Relaxed structures: P-62m Pd2Si(10-10) on Fm-3m Cu(111)

4 cells of Pd2Si(10-10) on 17 of Cu(111), with [1-210] along [2-31]; the film is strained by +4.1% and −0.2% in the plane and −2.4% along its normal. The learned potential PET-MAD placed the film on the substrate, for up to three pairs of terminations. DFT then relaxed up to 6 Å on each side of the interface, with the rest of the substrate held and the rest of the film rigid, and the same atoms of each slab alone.

The interface (102 Cu, 72 Pd and 36 Si atoms), relaxed in r2SCAN+rVV10:
210
Lattice="-1.262 6.5574 0 -13.8817 -2.1858 0 0 0 40.32" pbc="T T F"
Cu -12.619 -1.462 6.703
Cu -10.095 -1.462 6.703
Cu -13.881 0.724 6.703
Cu -11.357 0.724 6.703
Cu -8.833 0.724 6.703
Cu -6.309 0.724 6.703
Cu -3.785 0.724 6.703
Cu -1.261 0.724 6.703
Cu -12.619 2.91 6.703
Cu -10.095 2.91 6.703
Cu -7.571 2.909 6.703
Cu -5.047 2.91 6.703
Cu -2.523 2.909 6.703
Cu -8.833 5.095 6.703
Cu -6.309 5.095 6.703
Cu -3.785 5.095 6.703
Cu -1.261 5.095 6.703
Cu -13.882 -0.734 8.73
Cu -11.358 -0.734 8.73
Cu -8.834 -0.734 8.73
Cu -6.31 -0.734 8.73
Cu -12.62 1.452 8.73
Cu -10.096 1.452 8.73
Cu -7.572 1.452 8.73
Cu -5.048 1.452 8.73
Cu -2.524 1.452 8.73
Cu -13.882 3.638 8.73
Cu -11.358 3.638 8.73
Cu -8.834 3.638 8.73
Cu -6.31 3.638 8.73
Cu -3.786 3.638 8.73
Cu -1.262 3.638 8.73
Cu -5.048 5.824 8.73
Cu -2.524 5.824 8.73
Cu -13.877 -2.184 10.763
Cu -12.615 0.002 10.763
Cu -10.091 0.002 10.763
Cu -7.567 0.002 10.763
Cu -5.043 0.002 10.763
Cu -2.519 0.002 10.763
Cu -13.877 2.188 10.763
Cu -11.353 2.188 10.763
Cu -8.829 2.188 10.763
Cu -6.305 2.188 10.763
Cu -3.781 2.188 10.763
Cu -1.257 2.188 10.763
Cu -12.615 4.374 10.763
Cu -10.091 4.374 10.763
Cu -7.567 4.374 10.763
Cu -5.043 4.374 10.763
Cu -2.519 4.374 10.763
Cu -12.624 -1.458 12.842
Cu -10.085 -1.449 12.839
Cu -13.909 0.724 12.826
Cu -11.375 0.709 12.78
Cu -8.803 0.7 12.791
Cu -6.293 0.726 12.811
Cu -1.26 0.739 12.818
Cu -3.781 0.761 12.796
Cu -12.622 2.917 12.823
Cu -10.095 2.911 12.803
Cu -7.575 2.905 12.803
Cu -5.056 2.931 12.791
Cu -2.526 2.946 12.821
Cu -8.825 5.098 12.844
Cu -6.315 5.115 12.804
Cu -3.789 5.13 12.801
Cu -1.256 5.107 12.842
Cu -10.066 1.355 14.726
Cu -12.643 1.392 14.81
Cu -2.514 1.51 14.84
Cu -6.337 3.667 14.828
Cu -3.832 3.693 14.826
Cu -5.072 5.904 14.816
Cu -13.9 -0.755 14.932
Cu -11.345 -0.773 14.904
Cu -6.3 -0.707 14.912
Cu -7.532 1.417 14.851
Cu -5.051 1.503 14.852
Cu -13.869 3.625 14.924
Cu -11.344 3.622 14.863
Cu -8.828 3.607 14.862
Cu -2.53 5.844 14.865
Cu -8.779 -0.767 14.967
Cu -1.28 3.651 14.955
Cu -11.266 1.982 16.664
Cu -8.878 2.008 16.741
Cu -2.579 0.101 16.833
Cu -5.169 4.571 16.815
Cu -13.756 2.082 16.937
Cu -3.786 2.245 16.851
Cu -6.364 2.298 16.921
Cu -7.62 4.44 16.906
Cu -2.715 4.428 16.899
Cu -12.588 -0.161 16.974
Cu -10.076 -0.174 16.983
Cu -5.119 0.145 16.961
Cu -12.566 4.24 17.018
Cu -10.06 4.194 16.991
Cu -1.301 6.424 17.006
Cu -1.242 2.154 17.091
Cu -7.586 -0.008 17.323
Pd -11.875 2.513 18.934
Pd -8.2 2.965 18.912
Pd -4.823 3.382 18.924
Si -9.766 1.106 18.985
Si -2.76 2.072 19.049
Pd -1.383 4.135 18.951
Si -13.287 0.541 19.086
Si -6.228 1.425 19.095
Pd -12.712 -1.845 19.249
Pd -6.983 5.614 19.248
Pd -9.31 -1.321 19.265
Pd -3.558 6.189 19.277
Pd -11.327 0.15 20.819
Pd -7.851 0.636 20.794
Pd -4.354 1.143 20.786
Pd -0.921 1.734 20.817
Si -12.11 4.117 20.791
Si -8.636 4.628 20.755
Si -5.138 5.115 20.78
Si -1.684 5.741 20.786
Pd -10.035 2.66 20.944
Pd -13.53 2.099 21.038
Pd -6.553 3.149 21.027
Pd -3.092 3.701 21.012
Pd -12.736 -1.832 22.201
Pd -9.271 -1.282 22.201
Pd -5.797 -0.774 22.194
Pd -2.331 -0.219 22.205
Si -9.682 1.063 22.649
Si -13.133 0.49 22.68
Si -6.207 1.549 22.677
Si -2.745 2.109 22.681
Pd -11.887 3.014 23.094
Pd -8.441 3.549 23.091
Pd -4.954 4.099 23.114
Pd -1.494 4.669 23.118
Pd -11.239 -0.405 24.098
Pd -7.768 0.141 24.098
Pd -4.298 0.688 24.098
Pd -0.827 1.234 24.098
Si -13.809 3.809 24.467
Si -10.338 4.355 24.467
Si -6.868 4.902 24.467
Si -3.397 5.448 24.467
Pd -13.378 1.425 24.828
Pd -9.908 1.971 24.828
Pd -6.438 2.518 24.828
Pd -2.967 3.064 24.828
Pd -12.886 -1.194 26.275
Pd -9.416 -0.647 26.275
Pd -5.945 -0.101 26.275
Pd -2.475 0.446 26.275
Si -11.482 0.815 26.275
Si -8.011 1.361 26.275
Si -4.541 1.908 26.275
Si -1.071 2.454 26.275
Pd -11.971 3.411 26.276
Pd -8.501 3.957 26.276
Pd -5.03 4.504 26.276
Pd -1.56 5.05 26.276
Pd -13.378 1.424 27.722
Pd -9.908 1.971 27.722
Pd -6.438 2.517 27.722
Pd -2.967 3.064 27.722
Si -13.809 3.809 28.083
Si -10.339 4.355 28.083
Si -6.868 4.902 28.083
Si -3.398 5.448 28.083
Pd -11.239 -0.406 28.453
Pd -7.768 0.141 28.453
Pd -4.298 0.687 28.453
Pd -0.828 1.234 28.453
Pd -11.886 2.947 29.475
Pd -8.416 3.493 29.475
Pd -4.946 4.04 29.475
Pd -1.475 4.586 29.475
Si -13.137 0.497 29.894
Si -9.666 1.043 29.894
Si -6.196 1.589 29.894
Si -2.726 2.136 29.894
Pd -12.744 -1.866 30.299
Pd -9.273 -1.32 30.299
Pd -5.803 -0.773 30.299
Pd -2.332 -0.227 30.299
Pd -13.516 2.122 31.578
Pd -10.046 2.668 31.578
Pd -6.575 3.214 31.578
Pd -3.105 3.761 31.578
Pd -11.314 0.074 31.726
Pd -7.844 0.62 31.726
Pd -4.373 1.167 31.726
Pd -0.903 1.713 31.726
Si -12.102 4.081 31.811
Si -8.632 4.628 31.811
Si -5.162 5.174 31.811
Si -1.691 5.721 31.811
Pd -12.733 -1.911 33.217
Pd -9.262 -1.365 33.217
Pd -5.792 -0.818 33.217
Pd -2.322 -0.272 33.217
Si -13.203 0.485 33.406
Si -9.733 1.031 33.406
Si -6.262 1.578 33.406
Si -2.792 2.124 33.406
Pd -11.749 2.35 33.67
Pd -8.278 2.896 33.67
Pd -4.808 3.443 33.67
Pd -1.338 3.989 33.67

The strained slab of P-62m Pd2Si(10-10) alone (72 Pd and 36 Si atoms), relaxed in r2SCAN+rVV10:
108
Lattice="-1.262 6.5574 0 -13.8817 -2.1858 0 0 0 28" pbc="T T F"
Pd -11.737 2.304 6.605
Pd -8.267 2.85 6.605
Pd -4.796 3.397 6.605
Pd -1.326 3.943 6.605
Si -13.192 0.445 6.879
Si -9.722 0.992 6.879
Si -6.251 1.538 6.879
Si -2.781 2.085 6.879
Pd -12.728 -1.928 7.064
Pd -9.258 -1.382 7.064
Pd -5.788 -0.835 7.064
Pd -2.317 -0.289 7.064
Si -12.092 4.04 8.454
Si -8.621 4.586 8.454
Si -5.151 5.133 8.454
Si -1.68 5.679 8.454
Pd -11.311 0.062 8.553
Pd -7.841 0.608 8.553
Pd -4.37 1.155 8.553
Pd -0.9 1.701 8.553
Pd -13.505 2.08 8.697
Pd -10.034 2.627 8.697
Pd -6.564 3.173 8.697
Pd -3.093 3.719 8.697
Pd -12.736 -1.879 9.958
Pd -9.265 -1.332 9.958
Pd -5.795 -0.786 9.958
Pd -2.324 -0.239 9.958
Si -13.144 0.469 10.386
Si -9.674 1.015 10.386
Si -6.203 1.562 10.386
Si -2.733 2.108 10.386
Pd -11.892 2.963 10.802
Pd -8.422 3.51 10.802
Pd -4.951 4.056 10.802
Pd -1.481 4.603 10.802
Pd -11.235 -0.424 11.823
Pd -7.765 0.122 11.823
Pd -4.294 0.669 11.823
Pd -0.824 1.215 11.823
Si -13.805 3.79 12.192
Si -10.335 4.336 12.192
Si -6.864 4.883 12.192
Si -3.394 5.429 12.192
Pd -13.375 1.406 12.553
Pd -9.905 1.952 12.553
Pd -6.434 2.498 12.553
Pd -2.964 3.045 12.553
Pd -12.882 -1.213 14
Pd -9.412 -0.666 14
Pd -5.942 -0.12 14
Pd -2.471 0.426 14
Si -11.478 0.796 14
Si -8.008 1.342 14
Si -4.537 1.889 14
Si -1.067 2.435 14
Pd -11.968 3.392 14.001
Pd -8.497 3.938 14.001
Pd -5.027 4.485 14.001
Pd -1.557 5.031 14.001
Pd -13.375 1.405 15.447
Pd -9.905 1.952 15.447
Pd -6.434 2.498 15.447
Pd -2.964 3.045 15.447
Si -13.806 3.79 15.808
Si -10.335 4.336 15.808
Si -6.865 4.883 15.808
Si -3.394 5.429 15.808
Pd -11.235 -0.425 16.178
Pd -7.765 0.122 16.178
Pd -4.295 0.668 16.178
Pd -0.824 1.215 16.178
Pd -11.883 2.928 17.2
Pd -8.412 3.474 17.2
Pd -4.942 4.021 17.2
Pd -1.472 4.567 17.2
Si -13.133 0.477 17.619
Si -9.663 1.024 17.619
Si -6.193 1.57 17.619
Si -2.722 2.117 17.619
Pd -12.74 -1.886 18.024
Pd -9.27 -1.339 18.024
Pd -5.799 -0.793 18.024
Pd -2.329 -0.246 18.024
Pd -13.513 2.102 19.303
Pd -10.043 2.649 19.303
Pd -6.572 3.195 19.303
Pd -3.102 3.742 19.303
Pd -11.311 0.055 19.451
Pd -7.84 0.601 19.451
Pd -4.37 1.148 19.451
Pd -0.899 1.694 19.451
Si -12.099 4.062 19.536
Si -8.629 4.608 19.536
Si -5.158 5.155 19.536
Si -1.688 5.701 19.536
Pd -12.729 -1.93 20.941
Pd -9.259 -1.384 20.941
Pd -5.789 -0.837 20.941
Pd -2.318 -0.291 20.941
Si -13.2 0.466 21.131
Si -9.729 1.012 21.131
Si -6.259 1.559 21.131
Si -2.788 2.105 21.131
Pd -11.745 2.331 21.395
Pd -8.275 2.877 21.395
Pd -4.805 3.424 21.395
Pd -1.334 3.97 21.395

The interface (102 Cu, 72 Pd and 36 Si atoms), relaxed in r2SCAN+rVV10:
210
Lattice="-1.262 6.5574 0 -13.8817 -2.1858 0 0 0 40.32" pbc="T T F"
Cu -12.619 -1.462 6.753
Cu -10.095 -1.462 6.753
Cu -13.881 0.724 6.753
Cu -11.357 0.724 6.753
Cu -8.833 0.724 6.753
Cu -6.309 0.724 6.753
Cu -3.785 0.724 6.753
Cu -1.261 0.724 6.753
Cu -12.619 2.91 6.753
Cu -10.095 2.91 6.753
Cu -7.571 2.909 6.753
Cu -5.047 2.91 6.753
Cu -2.523 2.909 6.753
Cu -8.833 5.095 6.753
Cu -6.309 5.095 6.753
Cu -3.785 5.095 6.753
Cu -1.261 5.095 6.753
Cu -13.882 -0.734 8.78
Cu -11.358 -0.734 8.78
Cu -8.834 -0.734 8.78
Cu -6.31 -0.734 8.78
Cu -12.62 1.452 8.78
Cu -10.096 1.452 8.78
Cu -7.572 1.452 8.78
Cu -5.048 1.452 8.78
Cu -2.524 1.452 8.78
Cu -13.882 3.638 8.78
Cu -11.358 3.638 8.78
Cu -8.834 3.638 8.78
Cu -6.31 3.638 8.78
Cu -3.786 3.638 8.78
Cu -1.262 3.638 8.78
Cu -5.048 5.824 8.78
Cu -2.524 5.824 8.78
Cu -13.877 -2.184 10.813
Cu -12.615 0.002 10.813
Cu -10.091 0.002 10.813
Cu -7.567 0.002 10.813
Cu -5.043 0.002 10.813
Cu -2.519 0.002 10.813
Cu -13.877 2.188 10.813
Cu -11.353 2.188 10.813
Cu -8.829 2.188 10.813
Cu -6.305 2.188 10.813
Cu -3.781 2.188 10.813
Cu -1.257 2.188 10.813
Cu -12.615 4.374 10.813
Cu -10.091 4.374 10.813
Cu -7.567 4.374 10.813
Cu -5.043 4.374 10.813
Cu -2.519 4.374 10.813
Cu -13.884 0.719 12.843
Cu -7.586 2.93 12.832
Cu -6.308 5.124 12.847
Cu -12.609 -1.468 12.878
Cu -10.088 -1.464 12.886
Cu -11.346 0.704 12.856
Cu -8.827 0.735 12.851
Cu -3.786 0.747 12.902
Cu -1.274 0.727 12.869
Cu -6.299 0.771 12.859
Cu -12.611 2.906 12.869
Cu -10.105 2.91 12.86
Cu -5.04 2.92 12.871
Cu -2.524 2.912 12.876
Cu -8.832 5.119 12.852
Cu -3.794 5.101 12.87
Cu -1.259 5.103 12.863
Cu -6.337 3.653 14.832
Cu -13.881 -0.76 14.888
Cu -8.816 -0.699 14.918
Cu -6.295 -0.634 14.858
Cu -12.61 1.378 14.856
Cu -10.085 1.427 14.899
Cu -7.585 1.505 14.899
Cu -13.836 3.603 14.926
Cu -3.771 3.623 14.938
Cu -1.248 3.611 14.897
Cu -8.863 3.661 14.867
Cu -2.532 5.797 14.899
Cu -5.064 5.853 14.932
Cu -11.333 -0.782 14.981
Cu -5.034 1.492 15.026
Cu -2.521 1.45 14.997
Cu -11.355 3.629 14.956
Cu -11.425 2.038 16.847
Cu -5.152 4.32 16.822
Cu -7.604 4.521 16.755
Cu -13.807 2.043 16.884
Cu -15.124 4.301 16.857
Cu -10.08 4.459 16.949
Cu -12.601 -0.147 17.005
Cu -2.493 -0.105 17.01
Cu -7.552 0.102 16.954
Cu -1.195 2.097 17.023
Cu -8.911 2.252 16.963
Cu -6.388 2.263 16.974
Cu -2.447 4.266 16.956
Cu -10.11 -0.003 17.06
Cu -5.041 0.027 17.176
Cu -3.737 2.165 17.218
Cu -12.606 4.242 17.276
Pd -10.639 3.009 18.929
Pd -3.995 4.469 18.941
Si -13.831 -1.189 18.981
Pd -14.8 2.925 18.957
Pd -7.748 3.529 18.962
Si -10.091 -1.219 19.09
Si -6.626 -0.546 19.077
Si -3.452 0.298 19.108
Pd -8.7 0.811 19.193
Pd -12.607 1.051 19.31
Pd -5.401 1.842 19.298
Pd -1.997 2.469 19.445
Pd -12.845 3.953 20.595
Pd -9.526 4.794 20.644
Pd -6.094 5.139 20.623
Pd -2.748 6.166 20.568
Si -14.326 1.789 20.96
Si -3.986 3.427 20.997
Si -10.923 2.305 21.079
Si -7.251 2.855 21.08
Pd -10.529 -0.033 21.216
Pd -13.734 -0.537 21.308
Pd -6.838 0.535 21.329
Pd -3.629 1.103 21.371
Si -8.536 -0.557 22.743
Pd -9.008 1.928 22.724
Pd -2.047 3.047 22.73
Pd -14.689 3.38 22.727
Si -11.954 -1.233 22.768
Si -5.043 -0.143 22.821
Si -1.579 0.54 22.763
Pd -12.469 1.448 22.848
Pd -11.139 3.95 22.807
Pd -7.751 4.462 22.802
Pd -4.2 5.031 22.76
Pd -5.541 2.55 22.881
Pd -13.885 -0.558 24.215
Pd -10.414 -0.011 24.215
Pd -6.944 0.535 24.215
Pd -3.474 1.082 24.215
Si -14.316 1.827 24.577
Si -10.845 2.373 24.577
Si -7.375 2.92 24.577
Si -3.904 3.466 24.577
Pd -13.007 4.17 24.946
Pd -9.537 4.716 24.946
Pd -6.066 5.263 24.946
Pd -2.596 5.809 24.946
Pd -12.376 0.892 26.059
Pd -8.906 1.438 26.059
Pd -5.435 1.984 26.059
Pd -1.965 2.531 26.059
Si -13.684 -1.452 26.429
Si -10.214 -0.905 26.429
Si -6.743 -0.359 26.429
Si -3.273 0.187 26.429
Pd -14.516 2.721 26.79
Pd -11.045 3.268 26.79
Pd -7.575 3.814 26.79
Pd -4.105 4.361 26.79
Pd -11.847 -1.85 28.237
Pd -8.376 -1.304 28.237
Pd -4.906 -0.757 28.237
Pd -1.436 -0.211 28.237
Pd -14.023 0.103 28.237
Pd -10.553 0.649 28.237
Pd -7.083 1.196 28.237
Pd -3.612 1.742 28.237
Si -12.619 2.112 28.236
Si -9.149 2.658 28.236
Si -5.678 3.204 28.236
Si -2.208 3.751 28.236
Pd -14.513 2.703 29.688
Pd -11.042 3.249 29.688
Pd -7.572 3.796 29.688
Pd -4.101 4.342 29.688
Si -13.676 -1.428 30.024
Si -10.206 -0.882 30.024
Si -6.736 -0.335 30.024
Si -3.265 0.211 30.024
Pd -12.368 0.851 30.38
Pd -8.897 1.398 30.38
Pd -5.427 1.944 30.38
Pd -1.957 2.491 30.38
Pd -13.027 4.271 31.42
Pd -9.557 4.818 31.42
Pd -6.086 5.364 31.42
Pd -2.616 5.911 31.42
Si -14.299 1.906 31.911
Si -10.828 2.452 31.911
Si -7.358 2.999 31.911
Si -3.887 3.545 31.911
Pd -13.885 -0.517 32.273
Pd -10.415 0.029 32.273
Pd -6.944 0.576 32.273
Pd -3.474 1.122 32.273
Pd -12.468 1.55 33.381
Pd -8.998 2.096 33.381
Pd -5.528 2.643 33.381
Pd -2.057 3.189 33.381
Si -11.988 -1.093 33.632
Si -8.518 -0.546 33.632
Si -5.048 0 33.632
Si -1.577 0.546 33.632
Pd -14.694 3.564 33.636
Pd -11.223 4.111 33.636
Pd -7.753 4.657 33.636
Pd -4.282 5.204 33.636

The strained slab of P-62m Pd2Si(10-10) alone (72 Pd and 36 Si atoms), relaxed in r2SCAN+rVV10:
108
Lattice="-1.262 6.5574 0 -13.8817 -2.1858 0 0 0 28" pbc="T T F"
Pd -14.622 2.738 6.618
Pd -10.989 3.332 6.597
Pd -7.683 3.829 6.618
Pd -4.049 4.424 6.598
Si -13.28 -1.494 6.986
Si -10.551 -1.013 6.961
Si -6.341 -0.402 6.986
Si -3.612 0.079 6.96
Pd -12.309 0.789 7.09
Pd -5.368 1.881 7.089
Pd -8.975 1.497 7.491
Pd -2.034 2.594 7.494
Pd -9.631 5.196 8.043
Pd -2.691 6.291 8.04
Pd -12.941 3.894 8.542
Pd -6.001 4.986 8.542
Si -14.291 1.77 8.689
Si -10.892 2.328 8.681
Si -7.353 2.862 8.689
Si -3.953 3.42 8.681
Pd -13.695 -0.533 9.133
Pd -6.754 0.56 9.133
Pd -10.591 -0.056 9.152
Pd -3.65 1.036 9.152
Si -8.518 -0.554 10.445
Si -1.577 0.539 10.444
Pd -8.98 1.904 10.528
Pd -2.039 2.997 10.529
Pd -14.793 3.341 10.501
Pd -11.002 3.922 10.496
Pd -7.853 4.433 10.501
Pd -4.062 5.015 10.495
Si -11.958 -1.321 10.62
Si -5.017 -0.229 10.62
Pd -12.49 1.525 10.628
Pd -5.548 2.617 10.628
Pd -13.875 -0.587 11.98
Pd -10.405 -0.04 11.98
Pd -6.934 0.506 11.98
Pd -3.464 1.053 11.98
Si -14.306 1.798 12.341
Si -10.836 2.344 12.341
Si -7.365 2.891 12.341
Si -3.895 3.437 12.341
Pd -12.998 4.141 12.711
Pd -9.527 4.687 12.711
Pd -6.057 5.234 12.711
Pd -2.586 5.78 12.711
Pd -12.367 0.863 13.824
Pd -8.896 1.409 13.824
Pd -5.426 1.956 13.824
Pd -1.955 2.502 13.824
Si -13.675 -1.481 14.193
Si -10.204 -0.934 14.193
Si -6.734 -0.388 14.193
Si -3.263 0.159 14.193
Pd -14.506 2.693 14.554
Pd -11.036 3.239 14.554
Pd -7.565 3.786 14.554
Pd -4.095 4.332 14.554
Pd -14.014 0.074 16.001
Pd -10.543 0.621 16.001
Pd -7.073 1.167 16.001
Pd -3.603 1.714 16.001
Si -12.61 2.083 16.001
Si -9.139 2.629 16.001
Si -5.669 3.176 16.001
Si -2.198 3.722 16.001
Pd -13.099 4.679 16.002
Pd -9.629 5.225 16.002
Pd -6.158 5.771 16.002
Pd -2.688 6.318 16.002
Pd -14.503 2.674 17.452
Pd -11.033 3.221 17.452
Pd -7.562 3.767 17.452
Pd -4.092 4.314 17.452
Si -13.667 -1.457 17.788
Si -10.196 -0.91 17.788
Si -6.726 -0.364 17.788
Si -3.255 0.183 17.788
Pd -12.358 0.823 18.145
Pd -8.888 1.369 18.145
Pd -5.417 1.915 18.145
Pd -1.947 2.462 18.145
Pd -13.017 4.243 19.184
Pd -9.547 4.789 19.184
Pd -6.077 5.336 19.184
Pd -2.606 5.882 19.184
Si -14.289 1.877 19.675
Si -10.818 2.424 19.675
Si -7.348 2.97 19.675
Si -3.878 3.516 19.675
Pd -13.875 -0.546 20.038
Pd -10.405 0.001 20.038
Pd -6.934 0.547 20.038
Pd -3.464 1.093 20.038
Pd -12.459 1.521 21.145
Pd -8.988 2.068 21.145
Pd -5.518 2.614 21.145
Pd -2.048 3.16 21.145
Si -11.979 -1.122 21.396
Si -8.508 -0.575 21.396
Si -5.038 -0.029 21.396
Si -1.567 0.518 21.396
Pd -14.684 3.536 21.401
Pd -11.214 4.082 21.401
Pd -7.743 4.628 21.401
Pd -4.273 5.175 21.401

The interface (102 Cu, 72 Pd and 36 Si atoms), relaxed in r2SCAN+rVV10:
210
Lattice="-1.262 6.5574 0 -13.8817 -2.1858 0 0 0 40.32" pbc="T T F"
Cu -12.619 -1.462 6.637
Cu -10.095 -1.462 6.637
Cu -13.881 0.724 6.637
Cu -11.357 0.724 6.637
Cu -8.833 0.724 6.637
Cu -6.309 0.724 6.637
Cu -3.785 0.724 6.637
Cu -1.261 0.724 6.637
Cu -12.619 2.91 6.637
Cu -10.095 2.91 6.637
Cu -7.571 2.909 6.637
Cu -5.047 2.91 6.637
Cu -2.523 2.909 6.637
Cu -8.833 5.095 6.637
Cu -6.309 5.095 6.637
Cu -3.785 5.095 6.637
Cu -1.261 5.095 6.637
Cu -13.882 -0.734 8.665
Cu -11.358 -0.734 8.665
Cu -8.834 -0.734 8.665
Cu -6.31 -0.734 8.665
Cu -12.62 1.452 8.665
Cu -10.096 1.452 8.665
Cu -7.572 1.452 8.665
Cu -5.048 1.452 8.665
Cu -2.524 1.452 8.665
Cu -13.882 3.638 8.665
Cu -11.358 3.638 8.665
Cu -8.834 3.638 8.665
Cu -6.31 3.638 8.665
Cu -3.786 3.638 8.665
Cu -1.262 3.638 8.665
Cu -5.048 5.824 8.665
Cu -2.524 5.824 8.665
Cu -13.877 -2.184 10.697
Cu -12.615 0.002 10.697
Cu -10.091 0.002 10.697
Cu -7.567 0.002 10.697
Cu -5.043 0.002 10.697
Cu -2.519 0.002 10.697
Cu -13.877 2.188 10.697
Cu -11.353 2.188 10.697
Cu -8.829 2.188 10.697
Cu -6.305 2.188 10.697
Cu -3.781 2.188 10.697
Cu -1.257 2.188 10.697
Cu -12.615 4.374 10.697
Cu -10.091 4.374 10.697
Cu -7.567 4.374 10.697
Cu -5.043 4.374 10.697
Cu -2.519 4.374 10.697
Cu -12.617 -1.468 12.726
Cu -10.099 -1.442 12.724
Cu -11.364 0.746 12.74
Cu -1.264 0.72 12.738
Cu -8.839 0.756 12.733
Cu -12.611 2.908 12.736
Cu -10.089 2.945 12.73
Cu -3.804 5.081 12.732
Cu -1.252 5.079 12.736
Cu -13.877 0.73 12.766
Cu -6.31 0.732 12.778
Cu -3.793 0.725 12.758
Cu -7.571 2.924 12.76
Cu -5.055 2.911 12.773
Cu -2.519 2.914 12.765
Cu -8.831 5.125 12.758
Cu -6.331 5.095 12.773
Cu -2.522 5.745 14.712
Cu -13.861 -0.766 14.76
Cu -11.372 -0.706 14.754
Cu -8.868 -0.676 14.757
Cu -5.039 1.435 14.85
Cu -2.519 1.418 14.792
Cu -12.623 1.473 14.844
Cu -10.124 1.532 14.754
Cu -7.594 1.459 14.809
Cu -13.86 3.598 14.771
Cu -3.771 3.587 14.831
Cu -11.376 3.673 14.763
Cu -8.831 3.695 14.794
Cu -5.063 5.772 14.787
Cu -6.329 -0.726 14.897
Cu -6.337 3.618 14.862
Cu -1.229 3.615 14.867
Cu -2.442 -0.154 16.718
Cu -1.281 6.423 16.691
Cu -12.648 0.031 16.827
Cu -10.175 0.191 16.75
Cu -1.196 2.049 16.799
Cu -8.893 2.302 16.785
Cu -10.176 4.44 16.752
Cu -12.686 4.465 16.808
Cu -4.964 -0.088 16.887
Cu -7.713 0.016 16.898
Cu -6.372 2.056 16.883
Cu -11.426 2.301 16.895
Cu -5.015 4.214 16.864
Cu -2.505 4.211 16.939
Cu -3.72 2.054 16.952
Cu -7.555 4.339 17.085
Cu -13.908 2.157 17.172
Si -2.358 5.751 18.748
Si -9.227 4.585 18.826
Pd -13.23 -1.344 18.94
Pd -10.161 -0.949 18.929
Si -12.613 3.532 18.938
Pd -6.34 -0.164 19.033
Pd -3.318 0.336 19.005
Si -5.767 4.829 18.963
Pd -12.154 1.177 19.146
Pd -8.671 1.463 19.128
Pd -5.251 2.446 19.118
Pd -1.789 2.71 19.112
Pd -14.416 2.653 20.207
Pd -7.481 3.742 20.232
Pd -3.691 4.399 20.245
Pd -10.595 3.183 20.261
Si -13.831 0.268 20.676
Si -10.347 0.733 20.688
Si -6.851 1.418 20.719
Si -3.425 1.979 20.721
Pd -1.243 0.23 21.004
Pd -8.206 -0.933 21.065
Pd -12.835 4.712 21.246
Pd -5.912 5.793 21.308
Pd -12.271 1.75 22.082
Pd -5.327 2.879 22.092
Pd -8.782 2.241 22.161
Pd -1.851 3.381 22.16
Si -14.529 3.508 22.504
Si -10.88 4.069 22.524
Si -7.614 4.594 22.533
Si -3.9 5.197 22.529
Pd -13.586 -0.623 22.877
Pd -10.163 -0.087 22.893
Pd -6.643 0.478 22.883
Pd -3.211 1.026 22.878
Si -12.03 0.518 24.323
Si -8.559 1.064 24.323
Si -5.089 1.61 24.323
Pd -14.096 1.98 24.323
Si -1.618 2.157 24.323
Pd -10.626 2.526 24.323
Pd -7.155 3.073 24.323
Pd -3.685 3.619 24.323
Pd -12.802 4.479 24.324
Pd -9.332 5.026 24.324
Pd -5.861 5.572 24.324
Pd -2.391 6.119 24.324
Pd -13.603 -0.638 25.77
Pd -10.133 -0.092 25.77
Pd -6.663 0.455 25.77
Pd -3.192 1.001 25.77
Si -14.435 3.535 26.131
Si -10.964 4.081 26.131
Si -7.494 4.628 26.131
Si -4.023 5.174 26.131
Pd -12.273 1.738 26.501
Pd -8.802 2.284 26.501
Pd -5.332 2.831 26.501
Pd -1.861 3.377 26.501
Pd -11.642 -1.541 27.614
Pd -8.171 -0.995 27.614
Pd -4.701 -0.448 27.614
Pd -1.23 0.098 27.614
Si -13.804 0.256 27.983
Si -10.334 0.802 27.983
Si -6.863 1.349 27.983
Si -3.393 1.895 27.983
Pd -14.235 2.64 28.344
Pd -10.764 3.186 28.344
Pd -7.294 3.733 28.344
Pd -3.823 4.279 28.344
Pd -12.158 1.157 29.731
Pd -8.688 1.704 29.731
Pd -5.217 2.25 29.731
Pd -1.747 2.797 29.731
Pd -13.469 -1.294 29.824
Pd -9.999 -0.748 29.824
Pd -6.528 -0.202 29.824
Pd -3.058 0.345 29.824
Si -12.657 3.804 29.757
Si -9.186 4.35 29.757
Si -5.716 4.897 29.757
Si -2.246 5.443 29.757
Pd -14.212 2.59 31.151
Pd -10.741 3.136 31.151
Pd -7.271 3.683 31.151
Pd -3.8 4.229 31.151
Si -13.846 0.228 31.669
Si -10.375 0.775 31.669
Si -6.905 1.321 31.669
Si -3.434 1.868 31.669
Pd -11.611 -1.656 31.986
Pd -8.141 -1.11 31.986
Pd -4.67 -0.564 31.986
Pd -1.2 -0.017 31.986
Pd -12.267 1.773 33.016
Pd -8.796 2.319 33.016
Pd -5.326 2.866 33.016
Pd -1.856 3.412 33.016
Si -14.459 3.486 33.342
Si -10.989 4.033 33.342
Si -7.518 4.579 33.342
Si -4.048 5.126 33.342
Pd -13.56 -0.714 33.745
Pd -10.089 -0.168 33.745
Pd -6.619 0.379 33.745
Pd -3.149 0.925 33.745
